Relaxed surfaces of TiZr4N5 (C2/m)

Miller indices refer to the conventional cell with roughly a = 10.6 Å, b = 3.2 Å, c = 7.8 Å, beta = 119.5°. A slab's termination, or an adsorbate's site, needn't be the most stable one. Unless it was free, the lattice is the bulk crystal's, which may come from another functional.

A (31-2) slab (25 N, 5 Ti and 20 Zr atoms), relaxed in r2SCAN:
50
Lattice="7.1572 0 0 -0.0045 7.159 0 0 0 24.145" pbc="T T F"
N 2.105 0.699 7.494
N 6.451 2.09 7.483
N 3.577 3.582 7.454
N 0.694 5.062 7.494
Zr 4.344 1.4 7.638
Zr 1.413 2.817 7.621
Zr 5.729 4.355 7.64
N 5.052 6.453 7.559
Zr 2.821 5.744 7.656
Ti 7.143 7.142 7.777
Zr 2.15 0.686 9.819
N 4.301 1.38 9.795
Zr 6.438 2.127 9.803
N 1.432 2.859 9.795
Zr 3.578 3.6 9.808
N 5.711 4.347 9.797
Zr 0.71 5.028 9.815
Ti 4.996 6.442 9.809
N 7.097 7.141 9.815
N 2.909 5.736 9.852
N 4.952 6.427 12.024
N 2.149 0.662 12.079
Zr 4.284 1.392 12.058
N 6.436 2.145 12.072
Zr 1.431 2.897 12.087
N 3.566 3.627 12.066
Zr 5.707 4.324 12.069
N 0.759 5.021 12.121
Ti 2.855 5.724 12.072
Zr 0.003 7.124 12.076
Zr 2.136 0.689 14.337
N 4.283 1.431 14.35
Zr 6.434 2.163 14.342
Zr 3.564 3.603 14.326
N 5.77 4.307 14.329
Ti 0.714 5.006 14.336
N 2.801 5.712 14.293
Zr 5.001 6.42 14.33
N -0.001 7.101 14.348
N 1.414 2.91 14.35
Ti 5.724 4.307 16.367
Zr 4.302 1.473 16.524
Zr 1.37 2.889 16.507
Zr 2.889 5.704 16.489
Zr 7.139 7.093 16.505
N 0.658 4.995 16.586
N 2.137 0.707 16.691
N 6.421 2.2 16.662
N 3.61 3.59 16.651
N 5.017 6.386 16.65

A (101) slab (25 N, 5 Ti and 20 Zr atoms), relaxed in r2SCAN:
50
Lattice="3.202 0 0 0 15.9926 0 0 0 24.1437" pbc="T T F"
N 1.601 1.635 7.512
N 1.601 4.87 7.516
N 1.601 7.901 7.528
N 1.601 11.149 7.461
N 1.601 14.405 7.46
Zr 0 3.241 7.641
Zr 0 9.527 7.632
Zr 0 0.029 7.65
Zr 0 12.786 7.652
Ti 0 6.381 7.763
N 0 0.072 9.783
Ti 1.601 1.605 9.788
N 0 3.127 9.776
Zr 1.601 4.792 9.799
N 0 6.377 9.821
Zr 1.601 7.967 9.817
N 0 9.586 9.817
Zr 1.601 11.21 9.83
Zr 1.601 14.386 9.822
N 0 12.801 9.875
N 1.601 1.575 11.996
Zr 0 3.168 12.027
Zr 0 15.986 12.021
N 1.601 4.793 12.072
Zr 0 6.418 12.117
N 1.601 8.011 12.148
Zr 0 9.593 12.123
N 1.601 11.259 12.076
Ti 0 12.79 12.072
N 1.601 14.32 12.067
N 0 0 14.326
Zr 1.601 1.619 14.327
N 0 3.21 14.322
Zr 1.601 4.794 14.344
Zr 1.601 11.193 14.322
N 0 12.778 14.269
Zr 1.601 14.369 14.313
N 0 6.459 14.368
Ti 1.601 7.982 14.355
N 0 9.515 14.361
Ti 0 3.206 16.381
Zr 0 0.06 16.511
Zr 0 6.345 16.503
Zr 0 9.557 16.493
Zr 0 12.793 16.492
N 1.601 1.685 16.615
N 1.601 4.716 16.628
N 1.601 7.952 16.632
N 1.601 11.174 16.683
N 1.601 14.43 16.682

A (201) slab (40 N, 8 Ti and 32 Zr atoms), relaxed in r2SCAN:
80
Lattice="6.404 0 0 1.601 11.4204 0 0 0 27.683" pbc="T T F"
Ti 1.6 10.972 7.74
N 3.058 9.738 7.858
N 6.546 9.739 7.857
Zr 1.602 8.145 8.329
Zr 4.802 8.337 8.251
N 3.229 6.699 8.447
N 6.376 6.699 8.458
Zr 1.598 5.164 8.909
Zr 4.805 5.215 8.893
N 3.205 3.591 9.019
N 6.399 3.622 9.051
Zr 1.607 2.075 9.42
Zr 4.794 2.083 9.412
N 6.401 0.419 9.577
N 3.204 0.5 9.724
Zr 3.247 10.355 10.016
Zr 6.357 10.351 10.015
N 4.803 8.663 10.332
N 1.601 8.638 10.367
Ti 3.209 7.144 10.714
Ti 6.399 7.148 10.735
N 1.6 5.654 10.97
N 4.804 5.654 10.962
Zr 3.2 4.037 11.369
Zr 6.404 4.033 11.353
N 1.595 2.474 11.63
N 4.808 2.476 11.625
Zr 6.404 0.885 11.872
Zr 3.201 0.942 11.984
N 3.207 10.751 12.285
N 6.399 10.752 12.285
Zr 1.603 9.14 12.525
Zr 4.802 9.16 12.5
N 3.203 7.603 12.899
N 6.403 7.603 12.892
Zr 1.598 6.027 13.165
Zr 4.805 6.034 13.161
N 3.203 4.409 13.54
N 6.403 4.417 13.589
Ti 1.574 2.913 13.838
Ti 4.83 2.909 13.845
N 3.201 1.413 14.143
N 6.405 1.405 14.094
Zr 3.2 11.208 14.522
Zr 6.407 11.215 14.518
N 1.602 9.639 14.791
N 4.802 9.639 14.783
Zr 3.203 8.082 15.183
Zr 6.402 8.103 15.158
N 1.606 6.49 15.398
N 4.798 6.491 15.398
Zr 3.203 4.879 15.699
Zr 6.404 4.937 15.811
N 1.596 3.345 16.058
N 4.809 3.348 16.053
Zr 3.204 1.784 16.314
Zr 6.404 1.789 16.33
N 1.6 0.168 16.721
N 4.804 0.168 16.713
Ti 1.606 10.094 16.948
Ti 4.796 10.098 16.968
N 6.404 8.604 17.316
N 3.202 8.58 17.35
Zr 1.648 6.891 17.668
Zr 4.758 6.888 17.667
N 3.2 5.322 17.959
N 6.407 5.403 18.106
Zr 1.61 3.739 18.271
Zr 4.797 3.746 18.263
N 6.409 2.2 18.632
N 3.199 2.231 18.664
Zr 1.599 0.607 18.79
Zr 4.806 0.658 18.774
N 1.629 10.543 19.225
N 4.776 10.543 19.236
Zr 3.203 8.905 19.432
Zr 6.403 9.097 19.353
N 1.459 7.504 19.826
N 4.947 7.504 19.825
Ti 6.405 6.27 19.943
